Relaxed surfaces of AgPSe (Pnma)

Miller indices refer to the conventional cell with roughly a = 12.5 Å, b = 3.7 Å, c = 6.1 Å. A slab's termination, or an adsorbate's site, needn't be the most stable one. Unless it was free, the lattice is the bulk crystal's, which may come from another functional.

A (100) slab with O added as an adsorbate (8 Ag, 1 O, 8 P and 8 Se atoms), relaxed in r2SCAN with the first 16 atoms held:
25
Lattice="3.6531 6.0337 0 -3.6531 6.0337 0 0 0 24.6029" pbc="T T F"
Se 0.913 1.578 5.875
Se 0.913 7.612 5.875
Ag -0.913 3.382 6.59
Ag -0.913 9.416 6.59
P -0.913 5.376 7.915
P 2.74 5.376 7.915
P -2.74 6.815 7.956
P 0.913 6.815 7.956
Ag 0.913 2.516 9.636
Ag 0.913 8.55 9.636
Se -0.913 4.471 9.966
Se -0.913 10.505 9.966
Se -2.74 7.488 12.137
Se 0.913 7.488 12.137
Ag -0.913 5.533 12.467
Ag 2.74 5.533 12.467
P 1.059 2.528 14.045
P -0.873 3.835 14.143
P 1.062 8.359 14.198
P -0.741 9.834 14.169
O -2.471 7.704 15.273
Ag 1.008 6.354 15.586
Ag -3.347 5.975 16.039
Se -1.001 4.578 16.219
Se 2.403 4.157 16.347

A (100) slab with OH added as an adsorbate (8 Ag, 1 H, 1 O, 8 P and 8 Se atoms), relaxed in r2SCAN with the first 16 atoms held:
26
Lattice="3.6531 6.0337 0 -3.6531 6.0337 0 0 0 24.6029" pbc="T T F"
Se 0.913 1.578 5.875
Se 0.913 7.612 5.875
Ag -0.913 3.382 6.59
Ag -0.913 9.416 6.59
P -0.913 5.376 7.915
P 2.74 5.376 7.915
P -2.74 6.815 7.956
P 0.913 6.815 7.956
Ag 0.913 2.516 9.636
Ag 0.913 8.55 9.636
Se -0.913 4.471 9.966
Se -0.913 10.505 9.966
Se -2.74 7.488 12.137
Se 0.913 7.488 12.137
Ag -0.913 5.533 12.467
Ag 2.74 5.533 12.467
P -0.818 3.829 14.245
P 0.935 8.423 14.207
P -0.932 9.831 14.245
Ag -2.807 6.132 14.575
P 0.913 2.444 14.946
Ag 1.044 6.459 15.532
Se -0.985 4.943 16.192
Se -0.718 10.853 16.229
O 0.887 2.624 16.544
H 0.447 3.46 16.855

A (100) slab with OH added as an adsorbate (8 Ag, 1 H, 1 O, 8 P and 8 Se atoms), relaxed in r2SCAN with the first 16 atoms held:
26
Lattice="3.6531 6.0337 0 -3.6531 6.0337 0 0 0 24.6029" pbc="T T F"
Se 0.913 1.578 5.875
Se 0.913 7.612 5.875
Ag -0.913 3.382 6.59
Ag -0.913 9.416 6.59
P -0.913 5.376 7.915
P 2.74 5.376 7.915
P -2.74 6.815 7.956
P 0.913 6.815 7.956
Ag 0.913 2.516 9.636
Ag 0.913 8.55 9.636
Se -0.913 4.471 9.966
Se -0.913 10.505 9.966
Se -2.74 7.488 12.137
Se 0.913 7.488 12.137
Ag -0.913 5.533 12.467
Ag 2.74 5.533 12.467
P -0.913 3.836 14.124
P 0.932 2.329 14.202
P 0.895 8.362 14.202
P -0.913 9.825 14.178
Ag -2.937 6.586 15.959
Ag 1.111 6.586 15.959
Se -0.913 4.89 16.089
Se -0.913 10.376 16.302
H -0.913 2.365 17.248
O 2.74 7.437 17.18

A (100) slab (8 Ag, 8 P and 8 Se atoms), relaxed in r2SCAN with the first 16 atoms held:
24
Lattice="3.6531 6.0337 0 -3.6531 6.0337 0 0 0 24.6029" pbc="T T F"
Se 0.913 1.578 5.875
Se 0.913 7.612 5.875
Ag -0.913 3.382 6.59
Ag -0.913 9.416 6.59
P -0.913 5.376 7.915
P 2.74 5.376 7.915
P -2.74 6.815 7.956
P 0.913 6.815 7.956
Ag 0.913 2.516 9.636
Ag 0.913 8.55 9.636
Se -0.913 4.471 9.966
Se -0.913 10.505 9.966
Se -2.74 7.488 12.137
Se 0.913 7.488 12.137
Ag -0.913 5.533 12.467
Ag 2.74 5.533 12.467
P -0.906 3.798 14.144
P -0.906 9.825 14.149
P 0.919 2.358 14.189
P 0.925 8.392 14.188
Ag -2.761 6.399 15.515
Ag 0.935 6.394 15.51
Se -0.916 4.605 16.222
Se 2.739 4.577 16.236

A (100) slab (8 Ag, 8 P and 8 Se atoms), relaxed in HSE06+D4 with the first 16 atoms held:
24
Lattice="3.6531 6.0337 0 -3.6531 6.0337 0 0 0 24.6029" pbc="T T F"
Se 0.913 1.578 5.875
Se 0.913 7.612 5.875
Ag -0.913 3.382 6.59
Ag -0.913 9.416 6.59
P -0.913 5.376 7.915
P 2.74 5.376 7.915
P -2.74 6.815 7.956
P 0.913 6.815 7.956
Ag 0.913 2.516 9.636
Ag 0.913 8.55 9.636
Se -0.913 4.471 9.966
Se -0.913 10.505 9.966
Se -2.74 7.488 12.137
Se 0.913 7.488 12.137
Ag -0.913 5.533 12.467
Ag 2.74 5.533 12.467
P -0.913 3.779 14.119
P -0.913 9.812 14.119
P 0.913 2.359 14.163
P 0.913 8.392 14.163
Ag -2.74 6.384 15.489
Ag 0.913 6.384 15.489
Se -0.913 4.573 16.186
Se 2.74 4.573 16.186

A (100) slab with O added as an adsorbate (8 Ag, 1 O, 8 P and 8 Se atoms), relaxed in HSE06+D4 with the first 16 atoms held:
25
Lattice="3.6531 6.0337 0 -3.6531 6.0337 0 0 0 24.6029" pbc="T T F"
Se 0.913 1.578 5.875
Se 0.913 7.612 5.875
Ag -0.913 3.382 6.59
Ag -0.913 9.416 6.59
P -0.913 5.376 7.915
P 2.74 5.376 7.915
P -2.74 6.815 7.956
P 0.913 6.815 7.956
Ag 0.913 2.516 9.636
Ag 0.913 8.55 9.636
Se -0.913 4.471 9.966
Se -0.913 10.505 9.966
Se -2.74 7.488 12.137
Se 0.913 7.488 12.137
Ag -0.913 5.533 12.467
Ag 2.74 5.533 12.467
P 1.109 2.516 14.024
P -0.822 3.795 14.109
P -0.702 9.814 14.118
P 1.094 8.37 14.169
O -2.414 7.676 15.232
Ag 0.939 6.357 15.552
Ag -3.289 5.942 16.003
Se 2.375 4.179 16.249
Se -0.991 4.503 16.184

A (100) slab with OH added as an adsorbate (8 Ag, 1 H, 1 O, 8 P and 8 Se atoms), relaxed in HSE06+D4 with the first 16 atoms held:
26
Lattice="3.6531 6.0337 0 -3.6531 6.0337 0 0 0 24.6029" pbc="T T F"
Se 0.913 1.578 5.875
Se 0.913 7.612 5.875
Ag -0.913 3.382 6.59
Ag -0.913 9.416 6.59
P -0.913 5.376 7.915
P 2.74 5.376 7.915
P -2.74 6.815 7.956
P 0.913 6.815 7.956
Ag 0.913 2.516 9.636
Ag 0.913 8.55 9.636
Se -0.913 4.471 9.966
Se -0.913 10.505 9.966
Se -2.74 7.488 12.137
Se 0.913 7.488 12.137
Ag -0.913 5.533 12.467
Ag 2.74 5.533 12.467
P -0.796 3.785 14.182
P 0.945 8.417 14.185
P -0.933 9.771 14.202
Ag -2.803 6.101 14.597
P 0.907 2.416 14.901
Ag 1.142 6.429 15.501
Se -0.946 4.945 16.086
Se -0.68 10.758 16.189
O 0.89 2.626 16.492
H 0.514 3.483 16.803

A (100) slab with H added as an adsorbate (8 Ag, 1 H, 8 P and 8 Se atoms), relaxed in r2SCAN with the first 16 atoms held:
25
Lattice="3.6531 6.0337 0 -3.6531 6.0337 0 0 0 24.6029" pbc="T T F"
Se 0.913 1.578 5.875
Se 0.913 7.612 5.875
Ag -0.913 3.382 6.59
Ag -0.913 9.416 6.59
P -0.913 5.376 7.915
P 2.74 5.376 7.915
P -2.74 6.815 7.956
P 0.913 6.815 7.956
Ag 0.913 2.516 9.636
Ag 0.913 8.55 9.636
Se -0.913 4.471 9.966
Se -0.913 10.505 9.966
Se -2.74 7.488 12.137
Se 0.913 7.488 12.137
Ag -0.913 5.533 12.467
Ag 2.74 5.533 12.467
P -0.901 9.751 14.037
P 0.943 2.418 14.147
P -0.919 3.715 14.085
P 0.943 8.392 14.192
Ag -2 6.587 15.424
Ag 0.93 6.356 15.474
Se 2.582 4.353 16.28
Se -0.886 4.471 16.25
H 0.391 10.736 16.293

A (100) slab with H added as an adsorbate (8 Ag, 1 H, 8 P and 8 Se atoms), relaxed in r2SCAN with the first 16 atoms held:
25
Lattice="3.6531 6.0337 0 -3.6531 6.0337 0 0 0 24.6029" pbc="T T F"
Se 0.913 1.578 5.875
Se 0.913 7.612 5.875
Ag -0.913 3.382 6.59
Ag -0.913 9.416 6.59
P -0.913 5.376 7.915
P 2.74 5.376 7.915
P -2.74 6.815 7.956
P 0.913 6.815 7.956
Ag 0.913 2.516 9.636
Ag 0.913 8.55 9.636
Se -0.913 4.471 9.966
Se -0.913 10.505 9.966
Se -2.74 7.488 12.137
Se 0.913 7.488 12.137
Ag -0.913 5.533 12.467
Ag 2.74 5.533 12.467
P -0.904 9.906 14.138
P 1.092 2.429 14.192
P -0.8 3.74 14.183
P 1.456 8.008 14.249
H 2.623 7.168 14.295
Ag -2.585 6.416 15.529
Ag 0.394 6.439 15.76
Se 2.596 4.785 16.155
Se -1.053 4.403 16.323

A (100) slab with H added as an adsorbate (8 Ag, 1 H, 8 P and 8 Se atoms), relaxed in r2SCAN with the first 16 atoms held:
25
Lattice="3.6531 6.0337 0 -3.6531 6.0337 0 0 0 24.6029" pbc="T T F"
Se 0.913 1.578 5.875
Se 0.913 7.612 5.875
Ag -0.913 3.382 6.59
Ag -0.913 9.416 6.59
P -0.913 5.376 7.915
P 2.74 5.376 7.915
P -2.74 6.815 7.956
P 0.913 6.815 7.956
Ag 0.913 2.516 9.636
Ag 0.913 8.55 9.636
Se -0.913 4.471 9.966
Se -0.913 10.505 9.966
Se -2.74 7.488 12.137
Se 0.913 7.488 12.137
Ag -0.913 5.533 12.467
Ag 2.74 5.533 12.467
P -0.913 3.833 14.122
P 1.018 2.437 14.179
P 0.809 8.471 14.179
P -0.913 9.928 14.29
Ag -2.805 6.672 15.852
Ag 0.978 6.672 15.852
Se -0.913 4.834 16.097
H -0.913 2.251 17.734
Se 2.74 6.815 17.712

A (100) slab with H added as an adsorbate (8 Ag, 1 H, 8 P and 8 Se atoms), relaxed in HSE06+D4 with the first 16 atoms held:
25
Lattice="3.6531 6.0337 0 -3.6531 6.0337 0 0 0 24.6029" pbc="T T F"
Se 0.913 1.578 5.875
Se 0.913 7.612 5.875
Ag -0.913 3.382 6.59
Ag -0.913 9.416 6.59
P -0.913 5.376 7.915
P 2.74 5.376 7.915
P -2.74 6.815 7.956
P 0.913 6.815 7.956
Ag 0.913 2.516 9.636
Ag 0.913 8.55 9.636
Se -0.913 4.471 9.966
Se -0.913 10.505 9.966
Se -2.74 7.488 12.137
Se 0.913 7.488 12.137
Ag -0.913 5.533 12.467
Ag 2.74 5.533 12.467
P -0.9 9.741 14.03
P 0.925 2.423 14.119
P -0.924 3.716 14.065
P 0.942 8.398 14.165
Ag -2.059 6.599 15.429
Ag 0.961 6.366 15.479
Se -0.89 4.498 16.202
Se 2.564 4.308 16.255
H 0.374 10.648 16.309
